Relaxed structures: amorphous Si70Zr23Ca7 oxide

A learned potential made each cell by melting and quenching, and DFT then relaxed it at 0 K.

A cell of the glass, with its volume free (Ca2O66Si24Zr8), relaxed in r2SCAN+rVV10:
100
Lattice="11.0776 0 0 0 11.0776 0 0 0 11.0776" pbc="T T T"
O 10.1 4.218 0.208
O 1.676 10.067 0.356
Si 7.679 1.774 1.139
O 3.222 3.511 1.074
O 5.456 5.742 1.091
O 0.798 2.525 1.174
O 4.821 9.373 1.156
O 9.285 1.914 1.289
Si 10.367 3.112 1.344
O 10.599 8.952 1.325
O 6.795 3.117 1.549
Si 9.776 7.537 1.453
Si 1.034 9.376 1.673
O 8.225 8.006 1.839
O 1.965 8.016 1.857
Si 2.159 2.721 2.02
O 7.196 0.593 2.127
O 2.88 1.272 2.24
Si 5.15 5.858 2.637
O 10.379 6.614 2.564
Si 4.957 9.521 2.724
O 10.309 3.623 2.865
O 3.566 6.156 2.933
O 1.198 10.332 2.975
Si 6.259 3.183 3.073
Si 2.805 7.574 3.142
O 6.068 7.058 3.171
Si 7.347 8.009 3.153
O 6.508 9.419 3.315
O 5.01 2.224 3.474
O 1.976 3.4 3.503
O 5.671 4.603 3.49
O 4.728 10.939 3.531
Si 3.768 1.196 3.566
Ca 0.595 5.378 3.636
O 3.915 8.646 3.573
O 7.477 2.5 3.928
Zr 6.831 0.443 4.13
O 8.593 4.9 4.349
O 1.734 7.463 4.359
O 8.201 7.689 4.511
Zr 9.441 3.087 4.658
O 10.663 9.224 4.814
O 2.861 1.166 4.898
Zr 0.761 10.745 4.864
O 0.093 1.641 4.987
O 8.15 10.491 5.111
Si 8.319 6.177 5.235
O 10.874 4.22 5.512
Zr 1.594 2.878 5.623
O 6.806 5.96 5.772
O 6.021 1.264 5.864
O 2.053 5.03 5.858
Si 1.941 8.026 5.906
O 2.149 9.643 5.971
Zr 9.178 9.153 6.115
O 8.557 2.228 6.281
O 9.485 6.48 6.3
O 3.379 7.328 6.301
O 4.489 4.905 6.601
Si 7.053 2.095 6.845
Si 3.163 5.784 6.756
O 0.779 7.425 6.828
Si 6.055 5.11 6.892
O 10.306 10.645 7.012
O 6.606 3.644 7.202
Zr 0.049 5.528 7.187
Ca 3.82 10.81 7.166
O 2.256 1.576 7.307
O 7.849 8.35 7.46
O 0.87 3.568 7.615
O 5.279 8.885 8
O 6.144 6.218 8.113
O 6.958 1.22 8.184
Si 6.538 7.892 8.238
O 2.514 5.871 8.255
Si 1.396 2.319 8.5
Si 10.465 11.064 8.585
O 0.112 1.41 8.909
O 10.21 5.427 8.92
O 0.405 9.942 9.144
O 3.168 9.943 9.315
O 8.998 11.01 9.286
Si 7.484 0.499 9.514
O 2.315 2.793 9.743
Si 2.641 6.586 9.748
O 4.556 4.268 9.926
O 1.639 7.837 9.89
O 6.585 7.781 9.898
Si 1.718 9.471 9.926
O 6.373 10.496 9.943
O 4.14 7.121 10.055
O 7.851 5.118 10.214
Zr 4.965 9.15 10.173
Zr 5.957 5.696 10.295
Si 9.45 5.398 10.362
O 7.433 1.629 10.649
Si 3.113 3.946 10.588
O 2.228 5.333 10.683
O 9.677 6.843 11.065

A cell of the glass, with its volume free (Ca3O67Si24Zr8), relaxed in r2SCAN+rVV10:
102
Lattice="11.5401 0 0 0 11.5401 0 0 0 11.5401" pbc="T T T"
Si 5.047 6.644 0.112
Si 1.513 0.023 0.336
Zr 4.543 3.145 0.287
O 5.336 5.016 0.302
O 9.933 5.159 0.314
O 7.608 10.583 0.61
O 2.674 3.063 0.906
O 7.085 3.081 0.869
O 0.684 1.242 1.014
O 10.189 9.697 1.3
O 2.672 11.075 1.358
Si 10.353 4.228 1.499
O 9.535 2.809 1.604
O 0.365 3.854 1.624
Si 1.343 2.59 1.674
O 5.24 7.207 1.653
O 4.768 1.777 1.831
Si 8.028 2.53 2.12
O 7.659 6.187 2.167
Si 7.355 10.969 2.151
O 7.79 0.959 2.402
Zr 4.122 0.142 2.592
O 5.837 10.673 2.559
Si 6.164 6.544 2.782
Si 9.788 9.334 2.789
O 9.974 5.045 2.919
O 9.67 7.732 2.894
Si 8.99 6.31 3.147
O 8.336 10.05 3.143
O 1.599 2.158 3.249
O 7.744 3.386 3.441
O 5.487 5.255 3.494
O 10.882 9.888 3.845
O 6.522 7.612 3.958
O 10.731 2.873 4.307
Si 0.703 2.456 4.59
O 3.85 11.283 4.562
O 8.606 6.017 4.697
Zr 9.055 3.792 4.875
Si 5.23 4.997 5.088
O 3.875 4.159 5.271
O 1.335 3.722 5.362
O 5.421 9.245 5.43
Si 11.061 9.334 5.376
Si 5.939 7.71 5.477
O 0.823 8.391 5.538
O 0.833 1.184 5.596
O 8.644 2.034 5.705
O 4.889 6.515 5.709
O 9.656 8.564 5.699
Ca 7.814 9.918 5.666
Si 4.422 10.499 5.832
O 6.462 4.359 5.874
O 11.017 5.929 6.072
Si 2.589 4.119 6.241
O 11.191 10.562 6.417
Zr 9.29 6.624 6.614
O 7.16 7.705 6.57
O 3.27 9.819 6.747
O 5.433 11.398 6.718
Si 0.215 0.458 6.897
O 8.803 4.625 6.904
Zr 0.907 7.027 6.938
O 2.31 5.527 6.986
Si 8.884 1.311 7.106
O 8.064 11.456 7.164
O 2.855 3.045 7.423
O 10.461 1.247 7.503
O 5.471 2.74 7.908
Zr 7.084 4.139 7.876
O 1.344 0.301 8.047
O 10.748 7.607 8.044
O 7.905 2.103 8.166
O 2.319 7.832 8.239
Si 3.392 9.028 8.182
Zr 6.302 0.722 8.268
O 6.049 5.769 8.445
O 4.891 8.432 8.374
Si 3.966 2.675 8.53
O 3.868 1.031 8.698
O 8.409 8.868 8.78
Zr 6.698 7.67 8.851
Ca 3.657 5.937 8.968
Si 2.546 0.133 9.11
O 8.705 6.499 9.085
Si 9.628 7.882 9.213
O 3.062 10.163 9.289
O 6.932 11.01 9.67
O 3.773 3.602 9.824
O 7.552 3.841 9.954
O 5.787 1.94 10.511
O 9.608 10.748 10.482
O 2.166 0.706 10.552
O 10.413 8.314 10.571
Si 7.263 2.539 10.848
O 6.375 7.257 10.82
Si 8.1 11.267 10.761
O 8.328 1.336 10.892
O 3.721 6.922 10.87
Ca 7.936 5.577 11.282
Si 10.609 9.773 11.292
O 0.573 10.355 11.309

A cell of the glass, with its volume free (Ca2O66Si24Zr8), relaxed in r2SCAN+rVV10:
100
Lattice="11.1323 0 0 0 11.1323 0 0 0 11.1323" pbc="T T T"
Si 9.45 0.615 0.056
O 2.343 8.03 0.142
O 8.399 5.464 0.285
O 4.065 6.104 0.406
Si 2.316 0.472 0.493
O 4.925 9.298 0.664
Si 7.344 4.499 1.058
Ca 10.176 6.56 1.213
Si 3.021 7.013 1.22
O 8.546 8.69 1.247
O 3.596 0.793 1.385
O 1.18 10.892 1.366
O 2.264 3.716 1.487
O 9.872 0.391 1.609
O 1.713 6.258 1.831
O 7.889 3.185 1.937
O 10.867 4.65 2.066
O 6.493 5.401 2.072
Si 4.983 8.876 2.217
O 5.96 1.241 2.253
Si 1.311 4.726 2.322
O 3.774 7.808 2.421
Si 0.149 0.304 2.546
O 6.405 8.233 2.644
Si 4.517 0.627 2.681
Si 7.997 8.515 2.807
Si 6.938 2.3 2.984
O 0.38 1.755 3.109
O 4.7 10.202 3.107
Ca 9.912 3.162 3.442
O 8.984 7.365 3.367
O 8.137 9.892 3.662
O 8.082 1.419 3.761
O 0.29 10.32 3.772
O 3.834 1.383 3.9
O 1.567 4.546 3.911
O 4.112 5.133 3.864
O 6.115 3.178 4.017
Zr 6.097 5.212 4.007
O 8.309 4.628 4.297
Si 7.978 0.036 4.618
Si 2.911 4.642 4.8
O 6.882 6.774 5.016
Zr 8.738 6.199 5.21
Si 3.326 1.661 5.401
O 10.804 5.896 5.541
O 6.622 11.068 5.507
O 9.265 0.211 5.59
O 3.118 3.245 5.59
O 1.946 0.855 5.653
Zr 1.061 10.251 5.651
O 2.831 5.768 5.994
O 2.816 9.537 6.348
O 4.475 1.171 6.444
O 5.417 5.215 6.497
O 0.367 8.259 6.674
Si 5.796 0.352 6.853
Si 0.095 6.648 6.861
O 4.531 7.615 6.851
Si 4.072 6.064 6.983
Si 9.536 0.164 7.179
O 8.044 5.077 7.201
Si 3.94 9.016 7.321
O 11.073 10.714 7.315
O 5.171 10.095 7.619
Si 6.514 4.892 7.682
O 9.778 6.898 7.728
O 9.472 1.622 7.827
O 8.752 10.039 7.826
O 6.732 1.039 7.942
O 1.036 5.894 7.96
O 5.906 3.601 8.44
Zr 10.276 8.856 8.401
O 11.117 3.539 8.539
O 3.838 5.689 8.52
O 3.517 8.8 8.941
O 6.584 5.916 9.036
Si 9.92 2.578 9.056
Si 0.631 4.894 9.18
Zr 8.721 5.695 9.301
O 8.642 3.524 9.406
O 0.83 8.957 9.415
Zr 6.652 2.112 9.715
O 9.078 7.821 9.952
Si 2.272 9.027 10.037
Zr 5.182 10.076 10.02
Zr 4.847 5.004 10.106
O 10.635 5.638 10.066
O 5.241 0.817 10.209
O 1.81 4.457 10.158
O 7.023 9.429 10.183
O 10.379 1.635 10.309
O 9.561 10.229 10.491
O 2.775 10.524 10.47
O 3.995 3.289 10.577
Si 8.438 9.059 10.801
O 7.951 1.131 10.922
O 1.857 1.813 10.862
O 6.42 3.837 11.031
Si 2.477 3.29 11.075

A cell of the glass, with its volume free (Ca2O66Si24Zr8), relaxed in r2SCAN+rVV10:
100
Lattice="11.2597 0 0 0 11.2597 0 0 0 11.2597" pbc="T T T"
Si 1.516 1.583 0.026
Si 4.969 4.422 0.043
O 2.622 0.401 0.062
O 6.297 5.332 0.145
Si 7.941 5.276 0.247
Si 2.708 6.292 0.24
O 9.188 1.627 0.3
O 1.642 9.158 0.445
O 5.502 10.185 0.373
O 3.689 7.563 0.541
O 10.458 10.768 0.77
O 9.104 8.599 1.025
O 1.881 5.292 1.124
O 6.935 2.776 1.24
O 4.323 3.931 1.498
O 1.07 1.88 1.58
O 8.391 5.252 1.803
Si 9.763 9.801 1.922
Si 5.307 10.507 1.93
Zr 2.202 3.534 2.064
O 3.746 9.974 2.083
Ca 1.359 10.627 2.151
O 5.629 0.722 2.395
Zr 5.542 2.669 2.715
Zr 4.056 7.883 2.689
O 8.515 10.617 2.676
O 5.436 6.648 2.946
O 2.227 7.146 2.889
O 10.932 9.437 2.896
O 6.165 9.494 2.981
O 3.31 2.045 3.126
Si 8.345 4.749 3.311
O 9.608 3.799 3.737
O 6.973 4.002 3.747
O 1.732 4.593 3.665
O 11.085 6.431 3.845
Si 7.444 10.177 3.793
Si 1.435 6.183 3.915
O 1.693 0.211 4.33
O 8.495 6.101 4.308
Si 3.01 1.285 4.551
O 5.248 2.496 4.672
O 4.042 8.249 4.732
Ca 6.29 7.125 4.849
O 8.184 9.105 4.806
O 6.79 11.232 4.836
Si 9.99 6.346 5.022
O 4.128 0.251 5.126
Si 9.891 3.541 5.35
O 1.922 6.706 5.386
O 10.657 10.255 5.439
O 2.453 2.35 5.629
O 11.093 2.517 5.588
Si 0.961 10.679 5.621
Si 2.792 8.043 5.746
Si 5.55 0.133 5.896
Zr 6.547 3.301 5.855
O 10.258 5.034 5.942
O 9.95 7.673 5.94
Si 9.486 9.222 5.851
O 1.813 9.337 5.861
O 8.504 3.025 5.986
O 5.772 5.286 6.052
Si 1.106 2.156 6.542
O 1.017 0.53 6.815
O 6.033 1.362 6.861
O 5.352 10.076 6.882
O 3.421 7.746 7.189
O 8.952 9.71 7.289
Si 5.323 5.17 7.621
O 1.12 3.106 7.84
O 6.028 3.718 7.895
O 3.697 5.115 7.957
O 3.608 2.169 8.211
O 5.705 6.458 8.494
Si 5.472 10.095 8.52
Si 8.5 10.052 8.8
O 6.988 10.593 8.753
Zr 5.518 1.842 8.881
Zr 3.833 7.188 8.945
Zr 2.698 3.587 8.963
O 4.563 11.235 9.246
O 4.962 8.814 9.362
O 2.337 8.99 9.371
O 9.472 11.121 9.514
O 8.434 8.714 9.676
O 7.12 1.753 10.016
O 1.787 6.785 10.225
O 4.854 3.217 10.265
O 10.861 8.164 10.263
O 0.267 1.17 10.352
Si 1.194 8.372 10.383
O 3.787 5.392 10.603
O 8.416 3.951 10.728
Si 10.112 0.544 10.832
O 8.749 6.481 10.821
Si 9.313 7.981 10.803
O 2.143 3.018 10.883
Zr 3.582 9.946 10.911
Si 7.873 2.49 11.216

A cell of the glass, with its volume free (Ca3O67Si24Zr8), relaxed in r2SCAN+rVV10:
102
Lattice="11.4979 0 0 0 11.4979 0 0 0 11.4979" pbc="T T T"
Si 7.663 4.548 0.12
Si 5.988 8.451 0.141
Ca 7.398 0.805 0.198
O 2.552 4.502 0.231
O 8.252 3.069 0.325
O 11.381 3.051 0.732
O 3.281 10.803 0.733
Si 1.169 2.044 0.895
Zr 0.885 5.074 1.198
O 0.856 0.549 1.346
O 6.855 4.995 1.446
O 6.24 8.583 1.725
O 9.03 1.03 1.889
Zr 9.629 2.812 1.963
O 1.991 2.862 2.065
O 1.672 6.605 2.131
O 6.441 0.334 2.437
O 10.559 5.036 2.375
Zr 2.194 11.063 2.445
O 5.29 3.164 2.693
Si 6.568 4.168 2.822
O 1.552 9.242 2.777
O 3.789 0.962 3.025
O 7.904 3.315 3.199
Si 1.243 7.736 3.196
Si 5.539 8.819 3.162
O 4.498 10.107 3.201
Si 5.147 0.132 3.314
O 4.621 7.516 3.42
O 11.134 7.516 3.391
Zr 3.465 3.019 3.456
O 3.45 5.017 3.586
Si 10.494 6.047 3.643
O 10.65 2.265 3.705
O 6.054 5.349 3.85
Ca 8.023 1.027 3.904
O 1.378 0.626 4.018
Si 4.612 6.035 4.051
O 9.028 6.328 4.242
O 6.609 9.221 4.298
Si 0.358 1.704 4.616
O 1.98 7.422 4.619
O 11.443 5.323 4.749
O 5.58 0.497 4.901
O 1.36 3.065 4.987
O 4.343 2.832 5.443
Si 0.769 4.402 5.738
O 7.63 4.78 5.717
Si 8.425 6.194 5.735
O 4.226 6.306 5.658
Si 2.641 6.805 5.92
O 11.221 1.167 6.006
Si 5.386 1.704 5.984
O 6.922 2.317 6.088
O 7.49 7.401 6.17
O 2.031 5.288 6.306
Zr 6.733 9.252 6.302
Si 7.475 3.651 6.817
O 9.627 5.931 6.82
O 7.691 10.927 6.847
O 4.899 9.54 6.879
O 11.367 3.964 7.001
Ca 4.043 4.428 7.166
O 2.575 7.758 7.166
O 4.947 1.385 7.505
O 1.548 10.531 7.53
O 8.861 3.475 7.609
Zr 0.072 0.299 7.733
Si 10.046 4.616 7.68
O 6.318 4.251 7.842
Zr 3.199 9.537 7.92
O 9.976 10.74 8.125
O 2.115 1.71 8.361
Si 8.369 10.738 8.36
O 7.926 9.066 8.453
O 5.055 6.245 8.814
O 7.623 6.463 8.819
Si 6.431 5.412 9.021
Zr 3.997 1.584 9.225
O 11.208 1.685 9.217
O 10.261 5.01 9.203
O 3.831 3.664 9.408
Si 1.113 2.371 9.484
O 1.267 3.988 9.455
Si 8.176 7.849 9.503
O 3.637 8.52 9.548
O 3.595 11.049 9.518
O 7.827 0.041 9.6
O 2.79 6.108 9.789
Si 4.083 7.055 9.902
O 9.727 7.54 9.852
Si 2.64 4.544 10.146
O 6.594 4.609 10.389
Si 10.124 6.056 10.427
O 4.996 0.989 10.928
O 1.89 1.935 10.895
O 7.375 8.134 10.876
Si 4.3 10.98 11.03
O 5.52 9.913 11.117
O 11.484 6.057 11.266
O 4.952 7.228 11.279
O 8.875 5.586 11.354

A cell of the glass, with its volume free (Ca2O66Si24Zr8), relaxed in r2SCAN+rVV10:
100
Lattice="11.1598 0 0 0 11.1598 0 0 0 11.1598" pbc="T T T"
O 4.492 6.81 0.241
Zr 6.661 9.713 0.344
Si 3.241 1.974 0.753
Si 10.257 2.536 0.908
O 7.523 8.069 0.969
Zr 2.624 9.596 1.082
Si 8.81 7.109 1.205
O 4.521 1.163 1.321
O 1.286 8.1 1.287
O 8.75 2.968 1.354
O 10.482 1.009 1.547
O 0.176 3.577 1.495
Si 4.186 6.868 1.864
O 6.58 10.835 1.893
O 8.576 5.735 1.985
O 2.424 2.366 2.141
O 9.959 7.916 2.099
O 3.044 5.748 2.154
O 3.784 8.409 2.153
Si 5.676 0.875 2.438
O 1.981 10.916 2.445
Si 0.362 7.566 2.487
O 6.488 2.256 2.58
Zr 1.631 4.454 2.621
O 5.512 6.584 2.734
Si 8.022 2.703 2.765
O 0.231 5.937 2.785
Si 10.294 0.871 3.162
Si 1.896 1.186 3.167
O 8.869 1.522 3.529
O 0.445 1.726 3.701
O 5.139 0.338 3.848
O 7.986 3.958 3.779
Zr 9.2 5.739 3.879
O 0.945 8.153 3.901
O 10.506 10.652 3.985
O 7.783 7.041 4.108
Si 6.196 6.792 4.191
O 2.877 1.329 4.397
O 2.092 4.14 4.548
O 5.663 8.171 4.938
O 5.748 5.562 5.153
O 10.636 6.54 5.294
Si 5.365 0.608 5.431
Si 0.561 7.757 5.453
O 5.708 2.159 5.644
Si 10.941 10.593 5.575
Zr 6.91 3.797 5.757
O 8.666 5.055 5.818
Si 2.578 0.906 5.923
O 6.435 10.622 5.928
O 1.309 11.067 5.934
O 10.9 9.058 6.028
Si 2.038 3.878 6.163
Si 6.334 9.016 6.181
O 4.01 0.214 6.306
O 8.285 2.426 6.259
O 9.877 0.293 6.4
O 1.763 7.44 6.494
O 2.244 2.308 6.641
Ca 4.056 6.699 6.601
O 7.803 8.461 6.614
O 0.602 4.382 6.67
O 3.149 4.634 7.096
Zr 10.117 5.322 7.075
Si 9.152 1.503 7.187
O 5.215 8.701 7.324
O 6.663 4.533 7.575
O 10.131 7.313 7.814
O 10.308 2.437 7.855
Si 8.709 8.114 7.929
O 8.285 0.872 8.417
O 9.051 9.516 8.662
O 3.066 11.156 8.713
O 7.782 7.126 8.847
Ca 1.095 7.854 8.785
O 9.414 4.943 8.897
Zr 4.524 9.804 8.913
Si 6.008 4.554 9.019
O 4.835 5.789 8.991
O 3.491 8.019 9.118
O 0.503 0.63 9.179
Si 0.042 2.205 9.171
O 1.368 3.097 9.172
O 5.033 3.29 9.207
Zr 3.11 3.985 9.181
O 6.511 10.193 9.255
Si 8.104 10.693 9.264
Si 8.416 5.878 9.736
Si 1.853 0.016 9.783
O 2.434 5.84 9.842
Si 3.83 6.672 9.95
O 7.095 4.994 10.155
O 1.628 9.664 10.322
O 10.298 2.443 10.474
O 9.303 6.63 10.881
O 8.274 10.741 10.859
O 4.559 9.729 10.966
O 2.396 0.801 11.129
O 3.315 3.348 11.153
